Relaxed crystal structures

Lu2W3O12 (Pbcn), relaxed in r2SCANh:
{"group": "Pbcn", "cell": {"a": 13.835, "b": 9.9, "c": 10.009}, "sites": [["Lu", "8d", 0.1179, 0.2492, 0.0325], ["W", "4c", 0, 0.9745, 0.25], ["W", "8d", 0.1434, 0.3921, 0.3841], ["O", "8d", 0.0319, 0.3191, 0.4306], ["O", "8d", 0.0615, 0.1282, 0.8668], ["O", "8d", 0.0847, 0.0782, 0.1665], ["O", "8d", 0.1388, 0.4317, 0.9119], ["O", "8d", 0.1636, 0.3608, 0.2123], ["O", "8d", 0.2373, 0.32, 0.4807]]}

Lu2MoO6 (C2/c), relaxed in r2SCANh:
{"group": "C2/c", "cell": {"a": 16.184, "b": 10.854, "c": 5.253, "beta": 108.73}, "sites": [["Lu", "4e", 0, 0.1054, 0.25], ["Lu", "4e", 0, 0.638, 0.25], ["Lu", "8f", 0.1665, 0.1163, 0.8761], ["Mo", "8f", 0.1551, 0.3613, 0.4378], ["O", "8f", 0.0709, 0.234, 0.5799], ["O", "8f", 0.0795, 0.4699, 0.4866], ["O", "8f", 0.0914, 0.0206, 0.0789], ["O", "8f", 0.1066, 0.2811, 0.1272], ["O", "8f", 0.2279, 0.2961, 0.7447], ["O", "8f", 0.2378, 0.4491, 0.3633]]}

Sc2W3O12 (Pbcn), relaxed in r2SCANh:
{"group": "Pbcn", "cell": {"a": 13.352, "b": 9.603, "c": 9.702}, "sites": [["Sc", "8d", 0.1188, 0.2493, 0.0341], ["W", "4c", 0, 0.9754, 0.25], ["W", "8d", 0.1443, 0.3954, 0.3814], ["O", "8d", 0.0278, 0.3209, 0.4255], ["O", "8d", 0.0606, 0.1301, 0.8736], ["O", "8d", 0.09, 0.0825, 0.1685], ["O", "8d", 0.1395, 0.4228, 0.9089], ["O", "8d", 0.1684, 0.3631, 0.205], ["O", "8d", 0.2393, 0.3209, 0.4849]]}

Sc2MoO6 (P42/mnm), relaxed in r2SCANh:
{"group": "P4_2/mnm", "cell": {"a": 4.739, "c": 9.289}, "sites": [["Sc", "4e", 0, 0, 0.3334], ["Mo", "2a", 0, 0, 0], ["O", "4f", 0.287, 0.287, 0], ["O", "8j", 0.3106, 0.3106, 0.3475]]}

Sc2MoO6 (P321), relaxed in r2SCANh:
{"group": "P321", "cell": {"a": 8.693, "c": 4.763}, "sites": [["Sc", "3e", 0.3666, 0, 0], ["Sc", "3f", 0.7029, 0, 0.5], ["Mo", "1a", 0, 0, 0], ["Mo", "2d", "1/3", "2/3", 0.5002], ["O", "6g", 0.1212, 0.9125, 0.7778], ["O", "6g", 0.4567, 0.8751, 0.7245], ["O", "6g", 0.5426, 0.766, 0.2752]]}

Lu2MoO6 (P321), relaxed in r2SCANh:
{"group": "P321", "cell": {"a": 8.868, "c": 5.032}, "sites": [["Lu", "3e", 0.3798, 0, 0], ["Lu", "3f", 0.7179, 0, 0.5], ["Mo", "1a", 0, 0, 0], ["Mo", "2d", "1/3", "2/3", 0.495], ["O", "6g", 0.1284, 0.9288, 0.7814], ["O", "6g", 0.4599, 0.8683, 0.7121], ["O", "6g", 0.5366, 0.7645, 0.2759]]}

YSc3O6 (P21/m), relaxed in r2SCANh:
{"group": "P2_1/m", "cell": {"a": 8.633, "b": 3.178, "c": 8.774, "beta": 108}, "sites": [["Y", "2e", 0.0566, 0.25, 0.1947], ["Sc", "2e", 0.1676, 0.25, 0.5906], ["Sc", "2e", 0.4517, 0.25, 0.3307], ["Sc", "2e", 0.677, 0.25, 0.0092], ["O", "2e", 0.118, 0.25, 0.9559], ["O", "2e", 0.3976, 0.25, 0.5585], ["O", "2e", 0.465, 0.25, 0.102], ["O", "2e", 0.7219, 0.25, 0.7704], ["O", "2e", 0.7951, 0.25, 0.2573], ["O", "2e", 0.9244, 0.25, 0.5923]]}

YSc3O6 (Ia-3), relaxed in r2SCANh:
{"group": "Ia-3", "cell": {"a": 10.016}, "sites": [["Y", "8b", 0.25, 0.25, 0.25], ["Sc", "24d", 0.9694, 0, 0.25], ["O", "48e", 0.3981, 0.1478, 0.382]]}

LaMoO4 (C2/c), relaxed in r2SCANh:
{"group": "C2/c", "cell": {"a": 7.199, "b": 11.547, "c": 5.138, "beta": 129.77}, "sites": [["La", "4e", 0, 0.1331, 0.25], ["Mo", "4e", 0, 0.597, 0.25], ["O", "8f", 0.1369, 0.2991, 0.6437], ["O", "8f", 0.2313, 0.4653, 0.1841]]}

LaMoO4 (P21/c), relaxed in r2SCANh:
{"group": "P2_1/n", "cell": {"a": 7.044, "b": 11.347, "c": 4.925, "beta": 125.75}, "sites": [["La", "4e", 0.023, 0.1376, 0.2152], ["Mo", "4e", 0.9708, 0.5796, 0.2726], ["O", "4e", 0.2557, 0.5381, 0.7191], ["O", "4e", 0.7845, 0.5359, 0.8108], ["O", "4e", 0.8544, 0.6914, 0.3851], ["O", "4e", 0.1231, 0.6963, 0.1762]]}
